Relaxed point defects in HC2Si2 (P3m1)

Each is one defect in a periodic cell, named by the atoms that it adds and removes. Nearby atoms may have rearranged, and its site needn't be the most stable one. Unless it was free, the lattice is the bulk crystal's, which may come from another functional.

C in place of one H atom (C49H23Si48, charge -1), loosely relaxed in r2SCAN+rVV10:
120
Lattice="9.2487 5.3397 0 0 10.6795 0 0 0 12.3939" pbc="T T T"
H 1.559 2.662 0.1
H 3.121 5.345 0.105
H 6.161 5.316 0.107
H 1.553 7.999 0.12
H 4.62 7.992 0.104
H 7.722 8.011 0.092
H 0.016 10.664 0.1
H 3.07 10.686 0.104
H 6.193 10.681 0.103
H 9.247 10.678 0.103
H 4.637 13.342 0.121
H 7.719 13.304 0.103
C 1.554 2.661 1.204
C 0.014 5.331 1.207
C 3.102 5.334 1.209
C 6.177 5.324 1.209
C 1.553 8 1.224
C 4.631 8.002 1.207
C 7.717 8.001 1.199
C 0.011 10.668 1.204
C 3.086 10.675 1.207
C 6.175 10.672 1.206
C 4.636 13.34 1.225
C 7.72 13.33 1.207
Si 0.009 1.771 1.777
Si 1.559 4.445 1.775
Si 4.639 4.44 1.798
Si 0.013 7.104 1.794
Si 3.097 7.111 1.796
Si 6.176 7.109 1.773
Si 1.552 9.781 1.795
Si 4.631 9.784 1.772
Si 7.72 9.781 1.778
Si 6.18 12.445 1.795
Si 3.093 12.452 1.794
Si 7.719 15.11 1.775
C 0.013 1.768 3.67
C 1.565 4.444 3.665
C 4.64 4.439 3.695
C 0.014 7.105 3.691
C 3.099 7.11 3.692
C 6.176 7.108 3.667
C 1.554 9.781 3.693
C 4.627 9.785 3.661
C 7.719 9.778 3.672
C 6.182 12.446 3.692
C 3.094 12.451 3.691
C 7.721 15.108 3.664
Si 0.026 3.556 4.282
Si 3.094 3.552 4.312
Si 1.558 6.216 4.312
Si 4.643 6.221 4.314
Si 7.717 6.206 4.277
Si 0.011 8.886 4.305
Si 3.102 8.89 4.312
Si 6.165 8.894 4.277
Si 1.551 11.564 4.312
Si 4.639 11.554 4.307
Si 7.724 11.55 4.317
Si 6.185 14.227 4.312
C 6.155 8.894 6.144
C 0.024 3.553 6.151
C 3.095 3.55 6.212
C 1.557 6.216 6.206
C 4.644 6.221 6.212
C 7.711 6.2 6.151
C 0.01 8.89 6.197
C 3.107 8.887 6.209
C 7.724 11.549 6.214
C 1.552 11.564 6.214
C 4.644 11.55 6.199
C 6.184 14.23 6.208
Si 7.697 7.997 6.714
Si 1.539 2.668 6.836
Si 0.015 5.31 6.848
Si 3.102 5.333 6.833
Si 6.186 5.34 6.839
Si 1.557 8.002 6.813
Si 4.663 7.995 6.846
Si 6.19 10.644 6.836
Si 0 10.677 6.81
Si 3.103 10.668 6.826
Si 4.642 13.33 6.814
Si 7.723 13.332 6.83
C 7.888 8.196 8.435
C 3.114 5.338 8.732
C 6.18 5.325 8.74
C 0.051 5.355 8.747
C 9.241 5.355 8.716
C 1.554 8.031 8.694
C 6.189 10.647 8.733
C 3.104 10.672 8.721
C 4.644 13.32 8.694
C 7.728 13.34 8.727
C 1.572 2.672 8.782
C 4.662 7.993 8.756
Si 9.186 7.177 9.19
Si 4.643 4.407 9.317
Si 0.036 7.126 9.33
Si 3.083 7.132 9.32
Si 1.551 9.804 9.307
Si 4.657 9.775 9.338
Si 3.119 12.444 9.334
Si 6.186 12.431 9.32
Si 7.718 15.124 9.335
Si 1.569 4.469 9.352
Si 7.754 9.79 9.45
Si 6.009 6.977 9.655
C 7.586 7.875 9.947
H 4.626 4.316 10.808
H 1.594 4.486 10.849
H 0.068 7.206 10.823
H 2.991 7.155 10.811
H 1.548 9.792 10.806
H 4.621 9.798 10.837
H 7.766 10.449 10.832
H 3.167 12.427 10.832
H 6.14 12.495 10.813
H 7.738 15.113 10.831
H 5.307 6.593 10.924

C in place of one H atom (C49H23Si48, charge -3), loosely relaxed in r2SCAN+rVV10:
120
Lattice="9.2487 5.3397 0 0 10.6795 0 0 0 12.3939" pbc="T T T"
H 1.432 2.624 0.119
H 4.617 2.671 0.105
H 3.07 5.346 0.106
H 6.193 5.374 0.1
H 9.184 5.533 0.114
H 7.882 7.845 0.116
H 1.537 8.011 0.103
H 4.625 8.001 0.108
H 3.058 10.695 0.094
H 6.162 10.688 0.105
H 9.236 10.656 0.097
H 7.691 13.363 0.105
C 1.528 2.671 1.223
C 4.615 2.673 1.209
C 3.072 5.344 1.209
C 6.159 5.347 1.203
C 9.239 5.344 1.228
C 1.534 8.011 1.206
C 4.614 8.011 1.211
C 7.692 8.013 1.243
C 3.072 10.685 1.197
C 6.156 10.686 1.209
C 9.238 10.68 1.2
C 7.695 13.354 1.208
Si 3.065 1.786 1.781
Si 1.528 4.445 1.782
Si 4.621 4.457 1.781
Si 7.706 4.463 1.783
Si 3.075 7.123 1.789
Si 6.172 7.13 1.787
Si 9.228 7.124 1.804
Si 1.522 9.801 1.773
Si 4.613 9.794 1.777
Si 7.7 9.774 1.777
Si 6.158 12.464 1.789
Si 9.238 12.458 1.777
C 3.075 1.781 3.674
C 1.53 4.455 3.675
C 4.616 4.453 3.674
C 7.691 4.455 3.677
C 3.074 7.122 3.68
C 6.151 7.118 3.682
C 9.241 7.123 3.701
C 1.537 9.792 3.67
C 4.613 9.796 3.665
C 7.701 9.797 3.675
C 6.157 12.465 3.681
C 9.24 12.46 3.668
Si 1.53 0.892 4.306
Si 3.073 3.561 4.297
Si 6.159 3.566 4.304
Si 1.534 6.23 4.3
Si 4.619 6.231 4.307
Si 7.702 6.234 4.31
Si 3.075 8.905 4.296
Si 6.159 8.903 4.29
Si 9.24 8.898 4.307
Si 4.616 11.572 4.298
Si 7.702 11.569 4.3
Si 9.242 14.245 4.289
C 1.541 0.889 6.187
C 3.079 3.559 6.18
C 6.164 3.564 6.195
C 1.538 6.227 6.189
C 4.624 6.226 6.195
C 7.703 6.23 6.192
C 3.08 8.902 6.184
C 6.155 8.905 6.166
C 9.246 8.899 6.191
C 4.619 11.572 6.185
C 7.707 11.568 6.187
C 9.248 14.233 6.164
Si 1.539 2.667 6.822
Si 4.619 2.673 6.808
Si -0.001 5.331 6.824
Si 3.083 5.332 6.808
Si 6.175 5.347 6.839
Si 1.536 8.01 6.8
Si 4.63 8.012 6.804
Si 7.695 8.015 6.809
Si 3.078 10.683 6.814
Si 6.164 10.673 6.798
Si 7.715 13.352 6.806
Si 9.247 16.009 6.802
C 1.538 2.658 8.701
C 0.005 5.334 8.719
C 3.084 5.331 8.7
C 6.179 5.344 8.739
C 1.549 8.006 8.691
C 4.633 8.005 8.686
C 7.696 8.025 8.67
C 0.014 10.663 8.664
C 3.088 10.677 8.708
C 6.169 10.682 8.686
C 4.626 13.348 8.701
C 7.716 13.354 8.689
Si 3.07 1.779 9.306
Si 1.538 4.421 9.319
Si 4.633 4.449 9.302
Si 7.742 4.475 9.342
Si 0.005 7.121 9.288
Si 3.096 7.117 9.285
Si 6.202 7.131 9.346
Si 1.534 9.797 9.298
Si 4.634 9.782 9.283
Si 7.711 9.771 9.314
Si 6.179 12.46 9.286
Si 9.218 7.098 9.422
H 4.597 4.421 10.802
H 1.608 4.473 10.814
H 0.015 7.148 10.789
H 3.098 7.117 10.786
H 6.039 7.209 10.822
H 1.563 9.739 10.794
H 4.658 9.772 10.784
H 7.64 9.857 10.803
H 3.137 12.457 10.804
H 6.187 12.451 10.786
H 7.736 14.984 10.823
C 8.831 7.019 11.136

H in place of one Si atom (C48H25Si47, charge +1), loosely relaxed in r2SCAN+rVV10:
120
Lattice="9.2487 5.3397 0 0 10.6795 0 0 0 12.3939" pbc="T T T"
H 1.536 2.67 0.112
H 4.621 2.67 0.117
H 3.081 5.339 0.119
H 6.159 5.337 0.125
H 1.542 8.014 0.119
H 4.627 8.009 0.12
H 7.694 8.016 0.116
H 3.078 10.673 0.114
H 6.165 10.682 0.117
H 9.24 10.684 0.116
H 7.706 13.355 0.12
H 9.245 16.011 0.116
C 1.538 2.671 1.215
C 4.621 2.672 1.221
C 3.079 5.341 1.223
C 6.163 5.342 1.228
C 9.246 5.342 1.22
C 1.539 8.011 1.222
C 4.622 8.011 1.223
C 7.704 8.012 1.219
C 3.081 10.68 1.218
C 6.163 10.683 1.22
C 9.244 10.682 1.219
C 7.705 13.353 1.224
Si 3.079 1.78 1.79
Si 1.535 4.453 1.792
Si 4.619 4.45 1.797
Si 7.704 4.453 1.799
Si 3.081 7.122 1.797
Si 6.162 7.122 1.8
Si 9.243 7.122 1.793
Si 1.539 9.791 1.795
Si 4.622 9.792 1.795
Si 7.703 9.793 1.795
Si 6.163 12.462 1.795
Si 9.246 12.462 1.796
C 0 1.781 3.689
C 3.082 1.78 3.686
C 1.538 4.45 3.688
C 4.628 4.452 3.699
C 7.711 4.453 3.695
C 0.001 7.12 3.692
C 3.083 7.121 3.694
C 6.168 7.121 3.696
C 1.543 9.789 3.691
C 4.624 9.792 3.691
C 7.706 9.792 3.69
C 6.167 12.462 3.692
Si 1.539 0.889 4.304
Si 3.074 3.556 4.296
Si 6.169 3.561 4.312
Si 1.541 6.232 4.309
Si 4.623 6.233 4.314
Si 7.708 6.232 4.317
Si 0.002 8.9 4.312
Si 3.084 8.902 4.311
Si 6.163 8.904 4.312
Si 9.243 8.902 4.305
Si 4.625 11.572 4.307
Si 7.708 11.573 4.31
C 3.107 3.572 6.202
C 6.179 3.567 6.208
C 1.544 6.227 6.204
C 4.633 6.233 6.21
C 7.717 6.235 6.217
C 0.009 8.895 6.206
C 3.088 8.897 6.207
C 6.167 8.905 6.205
C 9.245 8.906 6.202
C 1.548 11.56 6.201
C 4.628 11.573 6.203
C 7.71 11.573 6.206
Si 1.521 2.659 6.793
Si 0.001 5.345 6.826
Si 3.084 5.348 6.825
Si 6.173 5.345 6.834
Si 1.549 8.006 6.825
Si 4.629 8.014 6.83
Si 7.705 8.017 6.832
Si 0.007 10.674 6.829
Si 3.094 10.677 6.824
Si 6.169 10.686 6.825
Si 4.639 13.348 6.823
Si 7.716 13.352 6.829
C 1.777 2.8 8.627
C 3.108 5.341 8.719
C 6.183 5.348 8.73
C 1.559 7.988 8.719
C 4.631 8.003 8.727
C 7.643 8.084 8.716
C 0.041 10.583 8.715
C 3.098 10.665 8.72
C 6.163 10.699 8.72
C 9.245 10.694 8.722
C 4.655 13.363 8.717
C 7.717 13.358 8.724
H 0.125 0.92 9.124
H 8.553 7.623 9.119
Si 4.641 4.452 9.339
Si 0.009 7.128 9.332
Si 3.089 7.121 9.34
Si 6.165 7.123 9.35
Si 1.58 9.748 9.34
Si 4.641 9.788 9.333
Si 7.694 9.833 9.342
Si 3.12 12.427 9.349
Si 6.181 12.462 9.338
Si 1.523 4.486 9.354
Si 7.713 15.128 9.351
H 1.542 4.45 10.846
H 4.625 4.445 10.834
H 0.014 7.129 10.829
H 3.09 7.113 10.836
H 6.157 7.113 10.844
H 1.601 9.748 10.836
H 4.64 9.79 10.83
H 7.704 9.845 10.838
H 3.096 12.46 10.841
H 6.173 12.465 10.833
H 7.698 15.122 10.847

H in place of one Si atom (C48H25Si47, charge -1), loosely relaxed in r2SCAN+rVV10:
120
Lattice="9.2487 5.3397 0 0 10.6795 0 0 0 12.3939" pbc="T T T"
H 1.533 2.666 0.119
H 4.614 2.665 0.121
H 3.07 5.338 0.122
H 6.161 5.34 0.118
H 9.241 5.335 0.116
H 1.533 8.011 0.12
H 4.615 8.006 0.121
H 7.69 8.011 0.118
H 3.072 10.677 0.12
H 6.159 10.68 0.121
H 9.239 10.674 0.121
H 7.695 13.354 0.119
C 1.53 2.666 1.223
C 4.614 2.668 1.225
C 3.072 5.337 1.226
C 6.156 5.34 1.221
C 9.239 5.339 1.22
C 1.532 8.007 1.224
C 4.615 8.008 1.224
C 7.698 8.008 1.222
C 3.074 10.677 1.224
C 6.156 10.679 1.225
C 9.238 10.676 1.224
C 7.697 13.349 1.222
Si 3.074 1.777 1.803
Si 1.532 4.446 1.803
Si 4.618 4.449 1.8
Si 7.698 4.449 1.801
Si 3.074 7.118 1.802
Si 6.157 7.118 1.803
Si 9.239 7.116 1.803
Si 1.532 9.788 1.801
Si 4.616 9.788 1.802
Si 7.698 9.787 1.804
Si 6.158 12.459 1.802
Si 9.239 12.457 1.799
C 3.074 1.776 3.695
C 1.533 4.445 3.696
C 4.619 4.449 3.692
C 7.701 4.45 3.693
C 3.073 7.118 3.696
C 6.159 7.117 3.695
C 9.242 7.115 3.696
C 1.533 9.788 3.693
C 4.615 9.788 3.694
C 7.701 9.785 3.697
C 6.159 12.458 3.695
C 9.241 12.455 3.69
Si 1.533 0.885 4.33
Si 3.079 3.557 4.315
Si 6.163 3.56 4.317
Si 1.532 6.226 4.318
Si 4.618 6.229 4.316
Si 7.703 6.226 4.328
Si 3.073 8.899 4.318
Si 6.158 8.897 4.317
Si 9.242 8.891 4.325
Si 4.618 11.568 4.318
Si 7.702 11.566 4.317
Si 9.241 14.236 4.321
C 1.535 0.888 6.216
C 3.085 3.561 6.2
C 6.165 3.561 6.205
C 1.535 6.225 6.208
C 4.618 6.228 6.206
C 7.704 6.227 6.215
C 3.072 8.899 6.207
C 6.155 8.899 6.204
C 9.244 8.892 6.22
C 4.618 11.567 6.207
C 7.701 11.565 6.207
C 9.243 14.238 6.196
Si 1.549 2.664 6.834
Si 3.08 5.337 6.828
Si 6.167 5.342 6.834
Si 1.526 8.01 6.834
Si 4.612 8.009 6.825
Si 7.696 8.001 6.839
Si 3.071 10.679 6.836
Si 6.159 10.677 6.829
Si 9.243 10.674 6.832
Si 4.628 13.349 6.824
Si 7.711 13.35 6.832
Si 9.243 5.341 6.905
C 1.642 2.715 8.709
C 3.084 5.336 8.722
C 6.161 5.337 8.721
C 1.542 7.997 8.722
C 4.59 8.007 8.715
C 7.596 8.058 8.718
C 3.076 10.677 8.724
C 6.15 10.681 8.722
C 9.241 10.678 8.724
C 4.645 13.35 8.714
C 7.695 13.338 8.72
C 9.245 15.964 8.723
H 0.812 2.075 9.051
H 8.423 7.428 9.086
Si 4.632 4.446 9.318
Si 1.539 4.458 9.334
Si 7.749 4.473 9.318
Si 3.065 7.114 9.318
Si 6.118 7.115 9.32
Si 1.49 9.811 9.321
Si 4.609 9.784 9.318
Si 7.693 9.803 9.335
Si 3.119 12.454 9.319
Si 6.173 12.459 9.317
Si 9.243 12.466 9.316
H 4.614 4.436 10.816
H 1.539 4.485 10.832
H 3.08 7.107 10.817
H 6.102 7.107 10.82
H 1.58 9.743 10.821
H 4.622 9.777 10.818
H 7.698 9.832 10.832
H 3.137 12.448 10.819
H 6.155 12.45 10.816
H 9.245 12.458 10.817
H 7.658 15.083 10.819

H in place of one Si atom (C48H25Si47, charge -3), loosely relaxed in r2SCAN+rVV10:
120
Lattice="9.2487 5.3397 0 0 10.6795 0 0 0 12.3939" pbc="T T T"
H 1.528 2.671 0.096
H 0.007 5.299 0.087
H 3.085 5.337 0.107
H 6.179 5.323 0.101
H 1.561 8.025 0.099
H 4.612 8.015 0.1
H 7.727 8.004 0.101
H 0.008 10.673 0.092
H 3.079 10.652 0.099
H 6.168 10.676 0.107
H 4.662 13.362 0.087
H 7.698 13.358 0.097
C 1.549 2.665 1.198
C 0.006 5.326 1.19
C 3.088 5.336 1.21
C 6.173 5.335 1.204
C 1.547 8.007 1.202
C 4.626 8.008 1.203
C 7.714 8.003 1.204
C 0.006 10.675 1.198
C 3.087 10.674 1.202
C 6.171 10.675 1.21
C 4.638 13.349 1.19
C 7.714 13.343 1.2
Si 0.012 1.772 1.792
Si 1.547 4.44 1.79
Si 4.634 4.445 1.788
Si 0.007 7.108 1.776
Si 3.084 7.118 1.791
Si 6.171 7.116 1.78
Si 1.545 9.787 1.802
Si 4.625 9.788 1.792
Si 7.716 9.781 1.788
Si 3.095 12.457 1.776
Si 6.176 12.458 1.79
Si 7.719 15.122 1.793
C 0.007 7.107 3.646
C 3.096 12.458 3.646
C 0.008 1.773 3.672
C 1.548 4.442 3.676
C 4.633 4.446 3.674
C 3.086 7.118 3.677
C 6.167 7.117 3.663
C 1.544 9.787 3.678
C 4.627 9.785 3.678
C 7.714 9.782 3.675
C 6.176 12.456 3.677
C 7.716 15.123 3.673
Si 0.009 3.544 4.307
Si 3.092 3.545 4.306
Si 1.539 6.228 4.306
Si 4.63 6.228 4.301
Si 7.719 6.222 4.299
Si 3.073 8.905 4.313
Si 6.17 8.893 4.301
Si 4.624 11.571 4.306
Si 7.725 11.567 4.306
Si 6.183 14.237 4.308
Si 0.009 8.894 4.362
Si 1.55 11.563 4.361
C 1.631 0.95 6.151
C 0.01 3.556 6.189
C 3.101 3.572 6.191
C 1.561 6.22 6.191
C 4.628 6.233 6.187
C 7.633 6.271 6.158
C 3.079 8.902 6.192
C 6.164 8.893 6.187
C 7.705 11.546 6.192
C 4.643 11.557 6.192
C 9.241 14.13 6.152
C 6.173 14.231 6.19
H 8.548 5.745 6.504
Si 1.55 2.609 6.794
Si 0.013 5.335 6.795
Si 3.09 5.336 6.788
Si 6.175 5.331 6.81
Si 4.614 8.015 6.798
Si 7.719 8.004 6.809
Si 1.488 8.05 6.793
Si 3.022 10.705 6.793
Si 6.173 10.674 6.788
Si 4.633 13.34 6.795
Si 7.764 13.371 6.794
C 1.546 2.661 8.7
C 0.007 5.333 8.7
C 3.09 5.338 8.679
C 6.176 5.338 8.7
C 1.536 8.015 8.7
C 4.622 8.01 8.699
C 7.712 8 8.699
C 3.076 10.68 8.699
C 6.17 10.673 8.679
C 4.634 13.346 8.701
C 7.716 13.349 8.701
Si 1.555 4.436 9.282
Si 4.631 4.452 9.286
Si 0.005 7.126 9.287
Si 3.07 7.119 9.281
Si 6.174 7.114 9.286
Si 4.618 9.799 9.281
Si 7.708 9.781 9.286
Si 3.079 12.45 9.286
Si 6.184 12.452 9.283
Si 0.009 1.802 9.428
C 9.243 5.343 9.371
Si 1.557 9.78 9.419
Si 7.694 15.109 9.428
H 7.198 4.158 10.834
H 1.586 4.476 10.782
H 4.591 4.465 10.784
H 0.004 7.103 10.792
H 3.092 7.079 10.782
H 6.166 7.118 10.789
H 9.246 7.704 10.834
H 2.031 9.507 10.835
H 4.663 9.802 10.782
H 7.678 9.809 10.785
H 6.165 12.405 10.783
H 3.098 12.462 10.792

H in place of one Si atom (C48H25Si47, charge -2, atomic moments summing to 0.5 μB), loosely relaxed in r2SCAN+rVV10:
120
Lattice="9.2487 5.3397 0 0 10.6795 0 0 0 12.3939" pbc="T T T"
H 1.528 2.672 0.096
H 0.004 5.307 0.09
H 3.085 5.334 0.104
H 6.173 5.326 0.1
H 1.56 8.013 0.09
H 4.613 8.015 0.095
H 7.722 8.009 0.1
H 0.002 10.677 0.084
H 3.088 10.659 0.09
H 6.171 10.679 0.104
H 4.654 13.36 0.09
H 7.698 13.358 0.096
C 1.546 2.666 1.199
C 0.004 5.328 1.193
C 3.086 5.335 1.207
C 6.17 5.337 1.203
C 1.547 8.004 1.193
C 4.624 8.008 1.198
C 7.71 8.006 1.203
C 0.005 10.675 1.19
C 3.09 10.676 1.193
C 6.171 10.677 1.207
C 4.636 13.35 1.193
C 7.712 13.346 1.199
Si 0.006 1.773 1.782
Si 1.545 4.441 1.785
Si 4.632 4.446 1.785
Si 0.007 7.11 1.768
Si 3.085 7.117 1.783
Si 6.167 7.118 1.777
Si 1.548 9.785 1.775
Si 4.627 9.787 1.783
Si 7.713 9.783 1.785
Si 3.093 12.457 1.768
Si 6.174 12.458 1.785
Si 7.715 15.126 1.782
C 0.007 7.11 3.649
C 3.094 12.456 3.649
C 0.006 1.772 3.67
C 1.545 4.442 3.675
C 4.631 4.445 3.677
C 3.086 7.116 3.673
C 6.166 7.119 3.664
C 1.551 9.783 3.658
C 4.628 9.787 3.673
C 7.714 9.785 3.677
C 6.174 12.458 3.676
C 7.716 15.127 3.67
Si 0.007 3.546 4.304
Si 3.088 3.546 4.3
Si 1.542 6.227 4.3
Si 4.629 6.227 4.299
Si 7.712 6.226 4.296
Si 0.016 8.902 4.315
Si 3.083 8.898 4.301
Si 6.17 8.895 4.299
Si 1.546 11.553 4.314
Si 4.627 11.569 4.3
Si 7.721 11.571 4.3
Si 6.18 14.239 4.305
C 0.02 8.778 6.132
C 1.658 11.613 6.131
C 0.003 3.554 6.193
C 3.087 3.552 6.19
C 1.556 6.22 6.188
C 4.625 6.226 6.188
C 7.632 6.272 6.161
C 3.093 8.893 6.188
C 6.169 8.899 6.188
C 4.639 11.56 6.188
C 7.715 11.57 6.19
C 6.172 14.238 6.193
H 8.534 5.751 6.528
Si 1.53 2.622 6.815
Si 0.011 5.337 6.804
Si 3.086 5.331 6.796
Si 6.169 5.336 6.82
Si 1.53 8.034 6.808
Si 4.626 8.008 6.805
Si 7.711 8.007 6.82
Si 3.056 10.675 6.808
Si 6.174 10.68 6.796
Si 4.631 13.34 6.804
Si 7.743 13.383 6.814
C 1.54 2.655 8.706
C 0.006 5.334 8.704
C 3.087 5.334 8.683
C 6.175 5.338 8.707
C 1.541 8.014 8.702
C 4.624 8.009 8.704
C 7.712 8.001 8.707
C 3.078 10.676 8.701
C 6.171 10.678 8.683
C 4.632 13.346 8.705
C 7.719 13.357 8.706
Si 1.552 4.435 9.291
Si 4.63 4.452 9.295
C 9.246 5.34 9.347
Si 0.007 7.127 9.293
Si 3.075 7.116 9.291
Si 6.175 7.113 9.297
Si 4.623 9.797 9.291
Si 7.707 9.782 9.295
Si 3.08 12.448 9.293
Si 6.184 12.456 9.292
Si 0.004 1.798 9.44
Si 1.559 9.778 9.428
Si 7.692 15.116 9.44
H 7.208 4.164 10.847
H 1.583 4.465 10.789
H 4.588 4.463 10.792
H 0.006 7.111 10.796
H 3.089 7.075 10.789
H 6.167 7.118 10.799
H 9.246 7.694 10.847
H 2.03 9.507 10.842
H 4.665 9.806 10.788
H 7.677 9.814 10.792
H 6.172 12.414 10.789
H 3.092 12.456 10.796

H in place of one C atom (C47H25Si48, charge -1), loosely relaxed in r2SCAN+rVV10:
120
Lattice="9.2487 5.3397 0 0 10.6795 0 0 0 12.3939" pbc="T T T"
H 1.536 2.708 0.087
H 4.634 2.707 0.086
H 3.08 5.374 0.093
H 6.177 5.363 0.096
H 9.241 5.359 0.089
H 1.529 8.04 0.106
H 4.609 8.046 0.089
H 7.7 8.052 0.088
H 3.066 10.699 0.097
H 6.16 10.713 0.095
H 9.241 10.744 0.109
H 7.711 13.382 0.107
C 1.536 2.706 1.191
C 4.624 2.705 1.19
C 3.08 5.374 1.197
C 6.165 5.374 1.199
C 9.244 5.369 1.194
C 1.535 8.042 1.21
C 4.617 8.044 1.192
C 7.703 8.047 1.192
C 3.076 10.713 1.2
C 6.16 10.714 1.198
C 9.243 10.722 1.212
C 7.705 13.383 1.21
Si 3.082 1.815 1.764
Si 1.539 4.486 1.773
Si 4.625 4.484 1.77
Si 7.705 4.482 1.782
Si 3.079 7.152 1.776
Si 6.161 7.155 1.767
Si 9.245 7.152 1.766
Si 1.537 9.821 1.781
Si 4.618 9.823 1.772
Si 7.702 9.826 1.776
Si 6.163 12.493 1.776
Si 9.245 12.502 1.799
C 3.084 1.815 3.656
C 1.54 4.486 3.665
C 4.627 4.483 3.663
C 7.707 4.483 3.678
C 3.08 7.152 3.669
C 6.162 7.155 3.659
C 9.246 7.151 3.66
C 1.538 9.823 3.676
C 4.617 9.822 3.665
C 7.704 9.828 3.668
C 6.163 12.492 3.669
C 9.247 12.51 3.698
Si 1.545 0.923 4.283
Si 3.087 3.593 4.279
Si 6.166 3.59 4.297
Si 1.54 6.266 4.299
Si 4.624 6.262 4.288
Si 7.703 6.263 4.287
Si 3.08 8.929 4.297
Si 6.16 8.933 4.282
Si 9.247 8.932 4.282
Si 0 8.958 4.335
Si 4.622 11.602 4.289
Si 7.706 11.608 4.301
C 1.564 0.93 6.156
C 3.095 3.591 6.162
C 6.166 3.585 6.186
C 1.537 6.266 6.184
C 4.622 6.256 6.176
C 7.688 6.269 6.165
C 3.08 8.924 6.187
C 6.153 8.931 6.167
C 9.247 8.928 6.166
C 4.625 11.593 6.179
C 7.711 11.611 6.188
C 0.002 8.978 6.267
Si 1.558 2.702 6.774
Si 4.627 2.69 6.806
Si -0.001 5.365 6.801
Si 3.079 5.36 6.795
Si 6.16 5.36 6.813
Si 1.544 8.045 6.841
Si 4.621 8.03 6.806
Si 7.692 8.042 6.781
Si 3.086 10.699 6.813
Si 6.172 10.703 6.798
Si 7.706 13.393 6.845
Si 0.008 0.137 6.874
C 1.522 2.628 8.643
C 3.051 5.307 8.675
C 6.103 5.332 8.684
C 1.562 7.983 8.712
C 4.622 8.001 8.703
C 7.72 7.973 8.658
C 3.131 10.671 8.692
C 6.197 10.654 8.678
C 9.247 10.675 8.692
C 4.622 13.336 8.702
C 7.692 13.349 8.718
Si 9.236 6.829 9.01
Si 1.515 4.399 9.274
Si 4.594 4.44 9.288
Si -0.001 7.128 9.302
Si 3.083 7.079 9.298
Si 6.174 7.1 9.28
Si 7.731 9.746 9.277
Si 4.656 9.786 9.291
Si 3.065 12.443 9.277
Si 6.17 12.436 9.301
Si 7.567 4.428 9.521
Si 1.697 9.713 9.515
H 0.051 9.942 9.783
H 0.093 1.167 10.46
H 3.037 1.784 10.777
H 1.528 4.396 10.774
H 4.552 4.477 10.783
H 3.096 7.032 10.794
H 0.006 7.122 10.802
H 6.191 7.118 10.779
H 4.693 9.824 10.786
H 7.716 9.752 10.777
H 6.15 12.386 10.796
H 7.001 4.11 10.875
H 2.258 9.415 10.879
